Relaxed crystal structures

MnScO3 (P21/c), relaxed in r2SCAN+U:
{"group": "P2_1/c", "cell": {"a": 5.06, "b": 5.373, "c": 8.957, "beta": 120.02}, "sites": [["Mn", "2a", 0, 0, 0], ["Mn", "2d", 0.5, 0, 0.5], ["Sc", "4e", 0.205, 0.0726, 0.7296], ["O", "4e", 0.1302, 0.1876, 0.449], ["O", "4e", 0.1967, 0.6803, 0.4014], ["O", "4e", 0.4237, 0.076, 0.2732]]}

NiMnSc2O6 (P21/c), relaxed in r2SCAN+U:
{"group": "P2_1/n", "cell": {"a": 4.997, "b": 5.346, "c": 7.38, "beta": 90.88}, "sites": [["Ni", "2b", 0.5, 0, 0], ["Mn", "2c", 0, 0.5, 0], ["Sc", "4e", 0.9726, 0.0748, 0.2543], ["O", "4e", 0.1389, 0.4403, 0.2392], ["O", "4e", 0.6946, 0.3175, 0.064], ["O", "4e", 0.1755, 0.2024, 0.924]]}

Mn2Cr3O8 (C2/m), relaxed in r2SCAN+U:
{"group": "C2/m", "cell": {"a": 9.758, "b": 5.748, "c": 5.018, "beta": 100.86}, "sites": [["Mn", "4i", 0.7135, 0, 0.5828], ["Cr", "2c", 0, 0, 0.5], ["Cr", "4g", 0, 0.2558, 0], ["O", "8j", 0.1224, 0.2296, 0.3631], ["O", "4i", 0.0978, 0, 0.8656], ["O", "4i", 0.6047, 0, 0.884]]}

Ni2MnO4 (C2/c), relaxed in r2SCAN+U:
{"group": "C2/c", "cell": {"a": 8.087, "b": 7.86, "c": 5.973, "beta": 131.22}, "sites": [["Ni", "4a", 0, 0, 0], ["Ni", "4c", 0.25, 0.25, 0], ["Mn", "4d", 0.25, 0.25, 0.5], ["O", "8f", 0.0241, 0.2403, 0.5309], ["O", "8f", 0.2149, 0.0078, 0.4681]]}

MnCr2O5 (Cc), relaxed in r2SCAN+U:
{"group": "Cc", "cell": {"a": 9.653, "b": 4.968, "c": 7.021, "beta": 111.45}, "sites": [["Cr", "4a", 0, 0.0032, 0], ["Cr", "4a", 0.3747, 0.0028, 0.792], ["Mn", "4a", 0.6246, -0.0048, 0.2182], ["O", "4a", 0.0856, 0.3456, 0.4508], ["O", "4a", 0.9198, 0.6594, 0.5628], ["O", "4a", 0.3049, 0.3486, 0.8458], ["O", "4a", 0.6895, 0.6693, 0.1556], ["O", "4a", 0.5024, 0.3004, 0.2499]]}

MnGaCrO5 (Cc), relaxed in r2SCAN+U:
{"group": "Cc", "cell": {"a": 9.638, "b": 5.007, "c": 7.013, "beta": 111.79}, "sites": [["Ga", "4a", 0, 0.0029, 0], ["Cr", "4a", 0.3754, 0.0047, 0.788], ["Mn", "4a", 0.6258, -0.0061, 0.2119], ["O", "4a", 0.0872, 0.345, 0.4474], ["O", "4a", 0.9217, 0.6565, 0.5597], ["O", "4a", 0.3077, 0.3521, 0.8412], ["O", "4a", 0.6884, 0.668, 0.1569], ["O", "4a", 0.5045, 0.2942, 0.2475]]}

MnCrO4 (P-421m), relaxed in r2SCAN+U:
{"group": "P-42_1m", "cell": {"a": 4.396, "c": 5.8}, "sites": [["Cr", "2c", 0, 0.5, 0.126], ["Mn", "2c", 0, 0.5, 0.6221], ["O", "4e", 0.3023, 0.8023, 0.1265], ["O", "4e", 0.3031, 0.8031, 0.6227]]}
